Relaxed crystal structures

GeSe (P63mc), relaxed in r2SCAN+rVV10:
{"group": "P6_3mc", "cell": {"a": 3.712, "c": 8.46}, "sites": [["Ge", "2a", 0, 0, 0], ["Se", "2b", "1/3", "2/3", 0.1668]]}

GeSe (Pnnm), relaxed in r2SCAN+rVV10:
{"group": "Pnnm", "cell": {"a": 11.262, "b": 4.545, "c": 3.768}, "sites": [["Ge", "4g", 0.1296, 0.9505, 0], ["Se", "4g", 0.3532, 0.8231, 0]]}

In2GeSe4 (P63mc), relaxed in r2SCAN+rVV10:
{"group": "P6_3mc", "cell": {"a": 3.967, "c": 25.272}, "sites": [["Se", "2b", "1/3", "2/3", 0], ["In", "2b", "1/3", "2/3", 0.5525], ["Se", "2a", 0, 0, 0.126], ["Ge", "2b", "1/3", "2/3", 0.189], ["Se", "2b", "1/3", "2/3", 0.752], ["In", "2a", 0, 0, 0.3257], ["Se", "2b", "1/3", "2/3", 0.3781]]}

In2Se3 (R-3m), relaxed in r2SCAN+rVV10:
{"group": "R-3m", "cell": {"a": 3.946, "c": 30.614}, "sites": [["Se", "3a", 0, 0, 0], ["In", "6c", 0, 0, 0.2726], ["Se", "6c", 0, 0, 0.4378]]}
